Relaxed structures from a DFT study of SiH4 adsorbed on Ni/Si-terminated NiSi(111) precovered with 1.3 (Cp) per nm²

They can include metastable forms and reference structures, such as a clean host or a free molecule. Learned potentials proposed many of the starting structures, and made any amorphous part.

A slab (C10H14Ni56Si65), relaxed in rev-vdW-DF2 with the first 68 atoms held:
145
Lattice="12.7812 0 0 -2.3901 12.0786 0 0 0 27.5" pbc="T T F"
Si 12.391 1.375 6
Si 5.402 4.395 6
Si 11.195 7.415 6
Si 4.207 10.434 6
Ni 7.761 0.351 6.214
Ni 0.773 3.371 6.214
Ni 6.566 6.391 6.214
Ni -0.422 9.41 6.214
Si 2.795 2.331 6.349
Si 8.588 5.351 6.349
Si 1.6 8.37 6.349
Si 7.393 11.39 6.349
Si 8.068 2.721 6.425
Si 1.08 5.741 6.425
Si 6.873 8.76 6.425
Si -0.115 11.78 6.425
Ni 10.09 1.681 6.56
Ni 3.102 4.701 6.56
Ni 8.895 7.721 6.56
Ni 1.907 10.74 6.56
Si 5.46 0.657 6.774
Si 11.253 3.677 6.774
Si 4.265 6.697 6.774
Si 10.058 9.716 6.774
Ni 4.741 2.824 7.511
Ni 10.534 5.844 7.511
Ni 3.546 8.863 7.511
Ni 9.339 11.883 7.511
Ni 1.213 1.257 7.78
Ni 7.007 4.277 7.78
Ni 0.018 7.296 7.78
Ni 5.811 10.316 7.78
Si 7.483 0.404 8.517
Si 0.494 3.424 8.517
Si 6.288 6.443 8.517
Si -0.701 9.463 8.517
Ni 8.646 2.4 8.731
Ni 1.658 5.42 8.731
Ni 7.451 8.439 8.731
Ni 0.463 11.459 8.731
Si 10.668 1.36 8.866
Si 3.16 1.75 8.942
Si 3.68 4.379 8.866
Si 8.953 4.77 8.942
Si 9.473 7.399 8.866
Si 1.965 7.789 8.942
Si 2.485 10.419 8.866
Si 7.758 10.809 8.942
Ni 5.182 0.71 9.077
Ni 10.975 3.73 9.077
Ni 3.987 6.749 9.077
Ni 9.78 9.769 9.077
Si 6.345 2.706 9.291
Si -0.643 5.725 9.291
Si 5.15 8.745 9.291
Si -1.838 11.765 9.291
Ni -0.167 1.853 10.028
Ni 5.627 4.873 10.028
Ni -1.362 7.892 10.028
Ni 4.432 10.912 10.028
Ni 9.087 0.286 10.296
Ni 2.099 3.305 10.296
Ni 7.892 6.325 10.296
Ni 0.903 9.345 10.296
Si 8.368 2.453 11.033
Si 1.38 5.472 11.033
Si 7.173 8.492 11.033
Si 0.185 11.512 11.033
Ni 3.741 1.431 11.209
Ni 9.534 4.459 11.22
Ni 2.53 7.466 11.228
Ni 8.322 10.501 11.255
Si 5.751 0.389 11.369
Si 11.567 3.411 11.39
Si 4.52 6.386 11.417
Si 10.354 9.439 11.391
Si 2.858 9.813 11.423
Si 11.035 0.79 11.456
Si 4.043 3.763 11.483
Si 9.821 6.825 11.546
Ni 6.085 2.731 11.57
Ni -0.956 5.783 11.59
Ni 4.874 8.744 11.562
Ni -2.119 11.805 11.592
Si 7.261 4.733 11.714
Si 1.464 1.71 11.788
Si 0.251 7.765 11.844
Si 6.039 10.784 11.816
Ni 0.745 3.886 12.507
Ni 7.633 0.908 12.626
Ni 6.42 6.937 12.588
Ni -0.471 9.945 12.592
Ni 9.97 2.409 12.789
Ni 1.76 11.358 12.771
Ni 2.956 5.286 12.861
Ni 8.731 8.407 12.866
Si 3.466 1.335 13.61
Si 9.165 4.423 13.591
Si 2.289 7.373 13.604
Ni 3.44 9.447 13.633
Si 8.005 10.519 13.631
Ni 11.527 0.513 13.69
Ni 4.636 3.384 13.707
Si -0.407 5.372 13.835
Ni 6.88 4.707 13.864
Ni 10.306 6.546 13.943
Si 10.653 9.019 13.93
Si 3.623 11.815 13.937
Ni 1.091 1.654 13.988
Si 11.927 2.871 14.005
Si 5.578 8.577 13.994
Si -1.683 11.493 13.977
Si 6.746 2.495 14.094
Si 4.842 5.698 14.068
Ni -0.11 7.726 14.148
Ni 5.701 10.814 14.052
Si 9.333 0.774 14.209
Si 7.994 6.723 14.246
Si 1.264 9.633 14.181
Si 2.395 3.509 14.274
H 10.033 6.376 15.515
C 5.864 7.749 15.735
H 0.143 7.903 15.71
C 6.208 0.338 15.766
C 7.132 1.589 15.791
C 4.941 6.509 15.85
C 8.585 1.038 15.949
Si -1.357 7.156 16.007
C 7.293 7.188 15.993
H 3.931 6.744 16.219
C 4.702 11.274 16.194
H 5.265 0.444 16.321
C 6.014 11.659 16.294
H 7.961 7.918 16.477
H 5.62 8.485 16.524
H 4.305 10.3 16.479
H 9.213 1.609 16.648
H 6.882 2.264 16.627
C 5.735 5.565 16.706
H 6.826 11.031 16.666
C 7.027 5.94 16.79
H -0.845 6.057 16.885
H 10.799 8.213 16.868
H 5.314 4.649 17.125
H 7.814 5.382 17.303

A slab (C10H14Ni56Si65), relaxed in rev-vdW-DF2 with the first 68 atoms held:
145
Lattice="12.7812 0 0 -2.3901 12.0786 0 0 0 27.5" pbc="T T F"
Si 12.391 1.375 6
Si 5.402 4.395 6
Si 11.195 7.415 6
Si 4.207 10.434 6
Ni 7.761 0.351 6.214
Ni 0.773 3.371 6.214
Ni 6.566 6.391 6.214
Ni -0.422 9.41 6.214
Si 2.795 2.331 6.349
Si 8.588 5.351 6.349
Si 1.6 8.37 6.349
Si 7.393 11.39 6.349
Si 8.068 2.721 6.425
Si 1.08 5.741 6.425
Si 6.873 8.76 6.425
Si -0.115 11.78 6.425
Ni 10.09 1.681 6.56
Ni 3.102 4.701 6.56
Ni 8.895 7.721 6.56
Ni 1.907 10.74 6.56
Si 5.46 0.657 6.774
Si 11.253 3.677 6.774
Si 4.265 6.697 6.774
Si 10.058 9.716 6.774
Ni 4.741 2.824 7.511
Ni 10.534 5.844 7.511
Ni 3.546 8.863 7.511
Ni 9.339 11.883 7.511
Ni 1.213 1.257 7.78
Ni 7.007 4.277 7.78
Ni 0.018 7.296 7.78
Ni 5.811 10.316 7.78
Si 7.483 0.404 8.517
Si 0.494 3.424 8.517
Si 6.288 6.443 8.517
Si -0.701 9.463 8.517
Ni 8.646 2.4 8.731
Ni 1.658 5.42 8.731
Ni 7.451 8.439 8.731
Ni 0.463 11.459 8.731
Si 10.668 1.36 8.866
Si 3.16 1.75 8.942
Si 3.68 4.379 8.866
Si 8.953 4.77 8.942
Si 9.473 7.399 8.866
Si 1.965 7.789 8.942
Si 2.485 10.419 8.866
Si 7.758 10.809 8.942
Ni 5.182 0.71 9.077
Ni 10.975 3.73 9.077
Ni 3.987 6.749 9.077
Ni 9.78 9.769 9.077
Si 6.345 2.706 9.291
Si -0.643 5.725 9.291
Si 5.15 8.745 9.291
Si -1.838 11.765 9.291
Ni -0.167 1.853 10.028
Ni 5.627 4.873 10.028
Ni -1.362 7.892 10.028
Ni 4.432 10.912 10.028
Ni 9.087 0.286 10.296
Ni 2.099 3.305 10.296
Ni 7.892 6.325 10.296
Ni 0.903 9.345 10.296
Si 8.368 2.453 11.033
Si 1.38 5.472 11.033
Si 7.173 8.492 11.033
Si 0.185 11.512 11.033
Ni 3.739 1.429 11.222
Ni 9.517 4.469 11.248
Ni 2.544 7.468 11.222
Ni 8.321 10.509 11.247
Si 5.731 0.362 11.389
Si 11.564 3.421 11.396
Si 4.053 3.759 11.445
Si 4.537 6.401 11.389
Si 10.369 9.461 11.393
Si 2.858 9.798 11.446
Si 11.027 0.804 11.464
Si 9.833 6.843 11.463
Ni 6.081 2.711 11.559
Ni -0.931 5.781 11.584
Ni 4.886 8.75 11.559
Ni -2.127 11.821 11.58
Si 1.457 1.725 11.793
Si 7.238 4.74 11.82
Si 0.262 7.764 11.793
Si 6.043 10.779 11.821
Ni -0.476 9.943 12.549
Ni 7.633 0.893 12.615
Ni 0.716 3.905 12.552
Ni 6.438 6.933 12.615
Ni 9.959 2.427 12.803
Ni 2.941 5.262 12.815
Ni 8.764 8.467 12.8
Ni 1.745 11.3 12.815
Si 3.438 1.286 13.625
Si 9.214 4.48 13.631
Si 2.244 7.326 13.625
Si 8.019 10.517 13.633
Ni 11.519 0.511 13.694
Ni 4.628 3.356 13.656
Ni 10.324 6.552 13.694
Ni 3.432 9.395 13.657
Si -0.525 5.389 13.949
Si 4.823 5.732 13.926
Si -1.715 11.431 13.932
Si 3.627 11.772 13.924
Ni 1.07 1.62 13.981
Si 11.918 2.867 14.016
Ni -0.125 7.656 13.982
Si 10.724 8.906 14.006
Si 6.774 2.496 14.061
Ni 6.902 4.74 14.064
Si 5.577 8.534 14.063
Ni 5.706 10.779 14.065
Si 9.327 0.76 14.199
Si 2.393 3.474 14.218
Si 8.132 6.802 14.197
Si 1.198 9.513 14.223
C 6.197 0.324 15.742
C 5.008 6.359 15.745
C 7.12 1.574 15.769
C 5.928 7.612 15.771
C 8.572 1.023 15.935
C 7.38 7.064 15.935
C 5.893 5.216 16.175
C 4.687 11.258 16.174
H 5.25 0.43 16.289
C 7.206 5.605 16.274
H 4.063 6.462 16.296
C 6.001 11.642 16.273
H 5.497 4.244 16.47
H 4.289 10.286 16.468
H 9.197 1.589 16.64
H 6.868 2.241 16.613
H 8.005 7.635 16.637
H 5.676 8.279 16.614
H 8.017 4.983 16.654
H 6.809 11.014 16.65
H 9.022 9.911 16.804
H -1.528 10.809 17.225
H 11.674 0.165 17.432
Si 9.821 10.867 17.63
H 9.686 10.485 19.067

A slab (C10H14Ni56Si65), relaxed in rev-vdW-DF2 with the first 68 atoms held:
145
Lattice="12.7812 0 0 -2.3901 12.0786 0 0 0 27.5" pbc="T T F"
Si 12.391 1.375 6
Si 5.402 4.395 6
Si 11.195 7.415 6
Si 4.207 10.434 6
Ni 7.761 0.351 6.214
Ni 0.773 3.371 6.214
Ni 6.566 6.391 6.214
Ni -0.422 9.41 6.214
Si 2.795 2.331 6.349
Si 8.588 5.351 6.349
Si 1.6 8.37 6.349
Si 7.393 11.39 6.349
Si 8.068 2.721 6.425
Si 1.08 5.741 6.425
Si 6.873 8.76 6.425
Si -0.115 11.78 6.425
Ni 10.09 1.681 6.56
Ni 3.102 4.701 6.56
Ni 8.895 7.721 6.56
Ni 1.907 10.74 6.56
Si 5.46 0.657 6.774
Si 11.253 3.677 6.774
Si 4.265 6.697 6.774
Si 10.058 9.716 6.774
Ni 4.741 2.824 7.511
Ni 10.534 5.844 7.511
Ni 3.546 8.863 7.511
Ni 9.339 11.883 7.511
Ni 1.213 1.257 7.78
Ni 7.007 4.277 7.78
Ni 0.018 7.296 7.78
Ni 5.811 10.316 7.78
Si 7.483 0.404 8.517
Si 0.494 3.424 8.517
Si 6.288 6.443 8.517
Si -0.701 9.463 8.517
Ni 8.646 2.4 8.731
Ni 1.658 5.42 8.731
Ni 7.451 8.439 8.731
Ni 0.463 11.459 8.731
Si 10.668 1.36 8.866
Si 3.16 1.75 8.942
Si 3.68 4.379 8.866
Si 8.953 4.77 8.942
Si 9.473 7.399 8.866
Si 1.965 7.789 8.942
Si 2.485 10.419 8.866
Si 7.758 10.809 8.942
Ni 5.182 0.71 9.077
Ni 10.975 3.73 9.077
Ni 3.987 6.749 9.077
Ni 9.78 9.769 9.077
Si 6.345 2.706 9.291
Si -0.643 5.725 9.291
Si 5.15 8.745 9.291
Si -1.838 11.765 9.291
Ni -0.167 1.853 10.028
Ni 5.627 4.873 10.028
Ni -1.362 7.892 10.028
Ni 4.432 10.912 10.028
Ni 9.087 0.286 10.296
Ni 2.099 3.305 10.296
Ni 7.892 6.325 10.296
Ni 0.903 9.345 10.296
Si 8.368 2.453 11.033
Si 1.38 5.472 11.033
Si 7.173 8.492 11.033
Si 0.185 11.512 11.033
Ni 3.742 1.429 11.205
Ni 9.529 4.443 11.243
Ni 2.527 7.487 11.286
Ni 8.327 10.518 11.255
Si 5.778 0.406 11.362
Si 11.556 3.385 11.394
Si 4.549 6.4 11.41
Si 9.825 6.819 11.422
Si 10.329 9.457 11.387
Si 2.855 9.848 11.383
Si 11.049 0.766 11.462
Si 4.054 3.788 11.503
Ni -0.935 5.733 11.543
Ni 6.078 2.743 11.606
Ni 4.857 8.764 11.554
Ni -2.085 11.817 11.609
Si 1.464 1.749 11.803
Si 7.231 4.761 11.778
Si 6.058 10.765 11.843
Si 0.235 7.744 11.851
Ni 0.723 3.906 12.545
Ni 6.489 6.931 12.523
Ni 7.661 0.888 12.621
Ni -0.569 9.95 12.637
Ni 1.77 11.394 12.736
Ni 9.961 2.342 12.805
Ni 8.715 8.341 12.814
Ni 2.987 5.375 12.86
Si 3.756 1.446 13.54
Si 9.158 4.356 13.631
Ni 10.306 6.411 13.607
Ni 3.299 9.469 13.585
Si 8.051 10.444 13.647
Ni 11.595 0.429 13.706
Si 2.185 7.421 13.674
Ni 4.671 3.511 13.784
Si -0.52 5.346 13.909
Si 5.254 8.385 13.912
Si 10.617 8.716 13.935
Si 3.665 11.774 13.927
Si 11.88 2.846 13.992
Ni 6.869 4.762 13.969
Ni 1.081 1.729 14.077
Si 6.832 2.531 14.113
Si 2.414 3.577 14.136
Si 4.921 5.912 14.057
Ni -0.116 7.62 14.116
Ni 5.7 10.652 14.085
Si -1.552 11.494 14.13
Si 9.362 0.643 14.198
Si 8.125 6.615 14.243
Si 1.121 9.76 14.195
H 2.194 0.668 14.454
C 6.228 0.309 15.752
C 7.176 1.541 15.779
C 10.773 9.296 15.767
C -1.115 10.565 15.799
C 8.613 0.949 15.934
C 0.353 10.032 15.932
C -1.113 8.169 16.21
C 4.685 11.232 16.217
H 5.277 0.453 16.287
Si 1.293 2.548 16.322
C 0.194 8.575 16.297
H 9.816 9.386 16.301
C 6.005 11.585 16.313
H 11.291 7.194 16.518
H 4.271 10.265 16.505
H 9.261 1.518 16.617
H 6.944 2.206 16.629
H 0.97 10.614 16.633
H 0.844 3.921 16.741
H 1.012 7.964 16.683
H 6.799 10.941 16.695
H -1.359 11.215 16.658
H 0.361 1.605 17.035
H 2.634 2.296 16.956

A slab (C10H14Ni56Si65), relaxed in rev-vdW-DF2 with the first 68 atoms held:
145
Lattice="12.7812 0 0 -2.3901 12.0786 0 0 0 27.5" pbc="T T F"
Si 12.391 1.375 6
Si 5.402 4.395 6
Si 11.195 7.415 6
Si 4.207 10.434 6
Ni 7.761 0.351 6.214
Ni 0.773 3.371 6.214
Ni 6.566 6.391 6.214
Ni -0.422 9.41 6.214
Si 2.795 2.331 6.349
Si 8.588 5.351 6.349
Si 1.6 8.37 6.349
Si 7.393 11.39 6.349
Si 8.068 2.721 6.425
Si 1.08 5.741 6.425
Si 6.873 8.76 6.425
Si -0.115 11.78 6.425
Ni 10.09 1.681 6.56
Ni 3.102 4.701 6.56
Ni 8.895 7.721 6.56
Ni 1.907 10.74 6.56
Si 5.46 0.657 6.774
Si 11.253 3.677 6.774
Si 4.265 6.697 6.774
Si 10.058 9.716 6.774
Ni 4.741 2.824 7.511
Ni 10.534 5.844 7.511
Ni 3.546 8.863 7.511
Ni 9.339 11.883 7.511
Ni 1.213 1.257 7.78
Ni 7.007 4.277 7.78
Ni 0.018 7.296 7.78
Ni 5.811 10.316 7.78
Si 7.483 0.404 8.517
Si 0.494 3.424 8.517
Si 6.288 6.443 8.517
Si -0.701 9.463 8.517
Ni 8.646 2.4 8.731
Ni 1.658 5.42 8.731
Ni 7.451 8.439 8.731
Ni 0.463 11.459 8.731
Si 10.668 1.36 8.866
Si 3.16 1.75 8.942
Si 3.68 4.379 8.866
Si 8.953 4.77 8.942
Si 9.473 7.399 8.866
Si 1.965 7.789 8.942
Si 2.485 10.419 8.866
Si 7.758 10.809 8.942
Ni 5.182 0.71 9.077
Ni 10.975 3.73 9.077
Ni 3.987 6.749 9.077
Ni 9.78 9.769 9.077
Si 6.345 2.706 9.291
Si -0.643 5.725 9.291
Si 5.15 8.745 9.291
Si -1.838 11.765 9.291
Ni -0.167 1.853 10.028
Ni 5.627 4.873 10.028
Ni -1.362 7.892 10.028
Ni 4.432 10.912 10.028
Ni 9.087 0.286 10.296
Ni 2.099 3.305 10.296
Ni 7.892 6.325 10.296
Ni 0.903 9.345 10.296
Si 8.368 2.453 11.033
Si 1.38 5.472 11.033
Si 7.173 8.492 11.033
Si 0.185 11.512 11.033
Ni 3.736 1.422 11.235
Ni 2.533 7.49 11.247
Ni 8.335 10.489 11.22
Ni 9.519 4.47 11.284
Si 5.763 0.361 11.406
Si 11.526 3.368 11.415
Si 4.029 3.8 11.425
Si 4.539 6.434 11.389
Si 9.84 6.832 11.385
Si 10.359 9.461 11.379
Si 11.034 0.75 11.52
Ni 6.048 2.716 11.542
Ni -0.934 5.74 11.55
Si 2.868 9.819 11.488
Ni 4.894 8.784 11.598
Ni -2.096 11.798 11.588
Si 1.44 1.736 11.776
Si 7.229 4.717 11.845
Si 0.266 7.741 11.843
Si 6.054 10.799 11.778
Ni 7.699 0.895 12.541
Ni 0.692 3.901 12.516
Ni 6.441 6.918 12.614
Ni -0.522 9.938 12.614
Ni 2.926 5.332 12.82
Ni 8.731 8.376 12.762
Ni 1.773 11.412 12.805
Ni 9.963 2.324 12.868
Si 3.373 1.347 13.621
Ni 4.507 3.42 13.614
Ni 10.299 6.426 13.568
Si 2.263 7.438 13.645
Si 8.042 10.417 13.629
Si 9.172 4.375 13.668
Ni 3.447 9.491 13.727
Ni 11.638 0.403 13.751
Si 6.445 2.321 13.908
Si -0.525 5.35 13.905
Si 4.839 5.743 13.922
Si 10.645 8.745 13.907
Ni 1.071 1.724 13.967
Si 11.894 2.844 14.041
Ni 5.693 10.793 13.958
Si 3.709 11.89 14.025
Ni 6.864 4.597 14.108
Ni -0.098 7.625 14.084
Si 5.615 8.567 14.104
Si -1.358 11.568 14.104
Si 9.387 0.537 14.228
Si 2.319 3.591 14.235
Si 8.134 6.7 14.186
Si 1.2 9.703 14.19
C 5.012 6.351 15.743
C 10.817 9.357 15.729
C 5.958 7.583 15.776
C -1.004 10.58 15.768
C 7.396 6.991 15.925
C 0.429 9.977 15.92
C 5.859 5.189 16.196
C -1.123 8.184 16.167
C 7.181 5.541 16.29
H 4.059 6.482 16.274
C 0.202 8.526 16.265
H 9.872 9.5 16.271
H 3.91 0.957 16.529
H 5.439 4.231 16.501
H 11.236 7.222 16.457
H 8.037 7.552 16.621
H 5.728 8.248 16.625
H 1.074 10.524 16.622
H -1.233 11.24 16.622
H 7.972 4.9 16.681
H 0.987 7.877 16.655
H 1.775 1.434 17.618
H 3.527 3.126 17.571
Si 3.245 1.664 17.663
H 3.791 1.141 18.951

A slab (C10H14Ni56Si65), relaxed in rev-vdW-DF2 with the first 68 atoms held:
145
Lattice="12.7812 0 0 -2.3901 12.0786 0 0 0 27.5" pbc="T T F"
Si 12.391 1.375 6
Si 5.402 4.395 6
Si 11.195 7.415 6
Si 4.207 10.434 6
Ni 7.761 0.351 6.214
Ni 0.773 3.371 6.214
Ni 6.566 6.391 6.214
Ni -0.422 9.41 6.214
Si 2.795 2.331 6.349
Si 8.588 5.351 6.349
Si 1.6 8.37 6.349
Si 7.393 11.39 6.349
Si 8.068 2.721 6.425
Si 1.08 5.741 6.425
Si 6.873 8.76 6.425
Si -0.115 11.78 6.425
Ni 10.09 1.681 6.56
Ni 3.102 4.701 6.56
Ni 8.895 7.721 6.56
Ni 1.907 10.74 6.56
Si 5.46 0.657 6.774
Si 11.253 3.677 6.774
Si 4.265 6.697 6.774
Si 10.058 9.716 6.774
Ni 4.741 2.824 7.511
Ni 10.534 5.844 7.511
Ni 3.546 8.863 7.511
Ni 9.339 11.883 7.511
Ni 1.213 1.257 7.78
Ni 7.007 4.277 7.78
Ni 0.018 7.296 7.78
Ni 5.811 10.316 7.78
Si 7.483 0.404 8.517
Si 0.494 3.424 8.517
Si 6.288 6.443 8.517
Si -0.701 9.463 8.517
Ni 8.646 2.4 8.731
Ni 1.658 5.42 8.731
Ni 7.451 8.439 8.731
Ni 0.463 11.459 8.731
Si 10.668 1.36 8.866
Si 3.16 1.75 8.942
Si 3.68 4.379 8.866
Si 8.953 4.77 8.942
Si 9.473 7.399 8.866
Si 1.965 7.789 8.942
Si 2.485 10.419 8.866
Si 7.758 10.809 8.942
Ni 5.182 0.71 9.077
Ni 10.975 3.73 9.077
Ni 3.987 6.749 9.077
Ni 9.78 9.769 9.077
Si 6.345 2.706 9.291
Si -0.643 5.725 9.291
Si 5.15 8.745 9.291
Si -1.838 11.765 9.291
Ni -0.167 1.853 10.028
Ni 5.627 4.873 10.028
Ni -1.362 7.892 10.028
Ni 4.432 10.912 10.028
Ni 9.087 0.286 10.296
Ni 2.099 3.305 10.296
Ni 7.892 6.325 10.296
Ni 0.903 9.345 10.296
Si 8.368 2.453 11.033
Si 1.38 5.472 11.033
Si 7.173 8.492 11.033
Si 0.185 11.512 11.033
Ni 3.738 1.431 11.221
Ni 9.53 4.442 11.239
Ni 8.326 10.51 11.247
Ni 2.531 7.49 11.283
Si 5.761 0.401 11.38
Si 11.558 3.379 11.409
Si 4.539 6.389 11.414
Si 9.822 6.819 11.427
Si 10.332 9.452 11.389
Si 2.852 9.851 11.385
Si 11.051 0.761 11.486
Si 4.049 3.771 11.514
Ni -0.942 5.734 11.539
Ni 4.859 8.759 11.55
Ni 6.088 2.739 11.587
Ni -2.094 11.803 11.599
Si 1.455 1.74 11.775
Si 7.233 4.756 11.777
Si 0.241 7.736 11.845
Si 6.06 10.76 11.843
Ni 6.485 6.921 12.518
Ni 7.662 0.878 12.613
Ni 0.711 3.92 12.553
Ni -0.547 9.937 12.615
Ni 9.955 2.352 12.803
Ni 8.719 8.35 12.822
Ni 1.744 11.395 12.762
Ni 2.975 5.344 12.858
Si 3.443 1.353 13.631
Si 9.167 4.366 13.627
Ni 10.299 6.441 13.619
Ni 3.311 9.446 13.569
Si 8.056 10.457 13.646
Ni 11.63 0.431 13.725
Ni 4.655 3.421 13.743
Si 2.187 7.392 13.668
Si -0.54 5.352 13.902
Si 5.268 8.37 13.906
Si 10.632 8.764 13.925
Si 3.658 11.764 13.908
Ni 1.093 1.733 13.954
Si 11.888 2.827 14.023
Ni 6.863 4.744 13.968
Si 4.903 5.862 14.041
Si 6.828 2.51 14.1
Ni -0.122 7.625 14.108
Ni 5.696 10.646 14.084
Si -1.377 11.586 14.101
Si 9.383 0.643 14.189
Si 2.41 3.551 14.212
Si 8.112 6.61 14.241
Si 1.147 9.723 14.187
C 6.22 0.302 15.729
C 10.807 9.373 15.746
C 7.179 1.527 15.766
C -1.033 10.608 15.775
C 8.613 0.927 15.919
C 0.408 10.023 15.925
C -1.123 8.215 16.205
C 4.673 11.211 16.172
H 5.274 0.445 16.271
C 0.197 8.575 16.299
H 9.854 9.502 16.278
C 5.997 11.556 16.271
H 0.747 4.922 16.533
H 11.245 7.254 16.511
H 4.253 10.248 16.462
H 9.257 1.48 16.618
H 6.95 2.19 16.617
H 3.004 5.857 16.636
H 1.048 10.589 16.618
H -1.265 11.275 16.622
H 0.993 7.945 16.695
H 6.784 10.908 16.661
Si 1.952 5.12 17.397
H 2.475 3.81 17.874
H 1.553 5.948 18.577

A slab (C10H14Ni56Si65), relaxed in rev-vdW-DF2 with the first 68 atoms held:
145
Lattice="12.7812 0 0 -2.3901 12.0786 0 0 0 27.5" pbc="T T F"
Si 12.391 1.375 6
Si 5.402 4.395 6
Si 11.195 7.415 6
Si 4.207 10.434 6
Ni 7.761 0.351 6.214
Ni 0.773 3.371 6.214
Ni 6.566 6.391 6.214
Ni -0.422 9.41 6.214
Si 2.795 2.331 6.349
Si 8.588 5.351 6.349
Si 1.6 8.37 6.349
Si 7.393 11.39 6.349
Si 8.068 2.721 6.425
Si 1.08 5.741 6.425
Si 6.873 8.76 6.425
Si -0.115 11.78 6.425
Ni 10.09 1.681 6.56
Ni 3.102 4.701 6.56
Ni 8.895 7.721 6.56
Ni 1.907 10.74 6.56
Si 5.46 0.657 6.774
Si 11.253 3.677 6.774
Si 4.265 6.697 6.774
Si 10.058 9.716 6.774
Ni 4.741 2.824 7.511
Ni 10.534 5.844 7.511
Ni 3.546 8.863 7.511
Ni 9.339 11.883 7.511
Ni 1.213 1.257 7.78
Ni 7.007 4.277 7.78
Ni 0.018 7.296 7.78
Ni 5.811 10.316 7.78
Si 7.483 0.404 8.517
Si 0.494 3.424 8.517
Si 6.288 6.443 8.517
Si -0.701 9.463 8.517
Ni 8.646 2.4 8.731
Ni 1.658 5.42 8.731
Ni 7.451 8.439 8.731
Ni 0.463 11.459 8.731
Si 10.668 1.36 8.866
Si 3.16 1.75 8.942
Si 3.68 4.379 8.866
Si 8.953 4.77 8.942
Si 9.473 7.399 8.866
Si 1.965 7.789 8.942
Si 2.485 10.419 8.866
Si 7.758 10.809 8.942
Ni 5.182 0.71 9.077
Ni 10.975 3.73 9.077
Ni 3.987 6.749 9.077
Ni 9.78 9.769 9.077
Si 6.345 2.706 9.291
Si -0.643 5.725 9.291
Si 5.15 8.745 9.291
Si -1.838 11.765 9.291
Ni -0.167 1.853 10.028
Ni 5.627 4.873 10.028
Ni -1.362 7.892 10.028
Ni 4.432 10.912 10.028
Ni 9.087 0.286 10.296
Ni 2.099 3.305 10.296
Ni 7.892 6.325 10.296
Ni 0.903 9.345 10.296
Si 8.368 2.453 11.033
Si 1.38 5.472 11.033
Si 7.173 8.492 11.033
Si 0.185 11.512 11.033
Ni 3.733 1.422 11.236
Ni 2.532 7.488 11.247
Ni 8.333 10.487 11.224
Ni 9.529 4.47 11.28
Si 5.761 0.363 11.405
Si 11.531 3.367 11.415
Si 4.026 3.8 11.442
Si 4.531 6.422 11.406
Si 9.838 6.831 11.394
Si 10.349 9.452 11.389
Si 11.036 0.749 11.516
Ni 6.049 2.72 11.549
Si 2.866 9.819 11.483
Ni -0.935 5.74 11.551
Ni 4.891 8.777 11.598
Ni -2.096 11.794 11.589
Si 1.437 1.737 11.776
Si 7.242 4.714 11.783
Si 0.268 7.739 11.838
Si 6.052 10.798 11.774
Ni 7.696 0.895 12.541
Ni 0.693 3.904 12.52
Ni 6.437 6.907 12.608
Ni -0.526 9.932 12.61
Ni 2.933 5.339 12.841
Ni 8.716 8.355 12.782
Ni 1.768 11.411 12.802
Ni 9.965 2.322 12.864
Si 3.366 1.345 13.624
Ni 4.5 3.417 13.641
Ni 10.286 6.419 13.58
Si 2.266 7.441 13.648
Si 8.031 10.407 13.631
Ni 11.635 0.397 13.744
Si 9.172 4.364 13.671
Ni 3.439 9.499 13.717
Si 6.418 2.297 13.928
Si -0.534 5.348 13.908
Si 10.64 8.734 13.912
Ni 1.065 1.724 13.967
Si 11.89 2.843 14.042
Ni 6.857 4.555 13.972
Si 4.853 5.72 13.982
Ni 5.688 10.803 13.952
Si 3.702 11.885 14.021
Ni -0.101 7.621 14.071
Si 5.617 8.58 14.061
Si -1.358 11.569 14.092
Si 9.389 0.538 14.218
Si 2.314 3.589 14.241
Si 8.101 6.648 14.205
Si 1.193 9.697 14.187
C 10.812 9.367 15.728
C 5 6.422 15.791
C 5.942 7.655 15.75
C -1.01 10.59 15.759
C 7.372 7.061 15.942
C 0.423 9.99 15.917
H 4.015 6.622 16.239
C -1.131 8.206 16.197
C 0.191 8.548 16.293
H 9.863 9.519 16.262
C 5.815 5.357 16.468
H 11.228 7.243 16.488
H 8.042 7.72 16.517
C 7.12 5.711 16.557
H 5.713 8.355 16.574
H 1.069 10.551 16.608
H -1.24 11.256 16.609
H 0.979 7.9 16.681
H 5.397 4.404 16.796
H 7.913 5.088 16.974
H 8.9 9.527 18.644
H 9.214 7.157 19.075
H 6.987 8.128 19.193
Si 8.433 8.368 19.459
H 8.641 8.66 20.904
